Relaxed crystal structures

TbZn2 (Imma), relaxed in PBE:
{"group": "Imma", "cell": {"a": 4.494, "b": 7.156, "c": 7.563}, "sites": [["Tb", "4e", 0, 0.25, 0.0306], ["Zn", "8h", 0, 0.0443, 0.6658]]}

LaAu2 (Imma), relaxed in PBE:
{"group": "Imma", "cell": {"a": 4.78, "b": 7.388, "c": 8.321}, "sites": [["La", "4e", 0, 0.25, 0.0215], ["Au", "8h", 0, 0.0232, 0.6655]]}

CaAu2 (Imma), relaxed in PBE:
{"group": "Imma", "cell": {"a": 4.674, "b": 7.155, "c": 8.262}, "sites": [["Ca", "4e", 0, 0.25, 0.0388], ["Au", "8h", 0, 0.0385, 0.6622]]}

LaAg2 (Imma), relaxed in PBE:
{"group": "Imma", "cell": {"a": 4.842, "b": 7.407, "c": 8.326}, "sites": [["La", "4e", 0, 0.25, 0.0327], ["Ag", "8h", 0, 0.0395, 0.6653]]}

YCu2 (Imma), relaxed in PBE:
{"group": "Imma", "cell": {"a": 4.309, "b": 6.846, "c": 7.344}, "sites": [["Y", "4e", 0, 0.25, 0.0435], ["Cu", "8h", 0, 0.0509, 0.665]]}

YPd2 (Imma), relaxed in PBE:
{"group": "Imma", "cell": {"a": 4.115, "b": 6.861, "c": 8.575}, "sites": [["Y", "4e", 0, 0.25, 0.0569], ["Pd", "8h", 0, 0.0434, 0.6519]]}

YNi2 (P6/mmm), relaxed in PBE:
{"group": "P6/mmm", "cell": {"a": 3.99, "c": 3.784}, "sites": [["Y", "1a", 0, 0, 0], ["Ni", "2d", "1/3", "2/3", 0.5]]}

LaPt2 (Cmmm), relaxed in PBE:
{"group": "Cmmm", "cell": {"a": 4.263, "b": 8.257, "c": 3.963}, "sites": [["La", "2a", 0, 0, 0], ["Pt", "4j", 0, 0.3422, 0.5]]}

YHg2 (P6/mmm), relaxed in PBE:
{"group": "P6/mmm", "cell": {"a": 4.929, "c": 3.482}, "sites": [["Y", "1a", 0, 0, 0], ["Hg", "2d", "1/3", "2/3", 0.5]]}
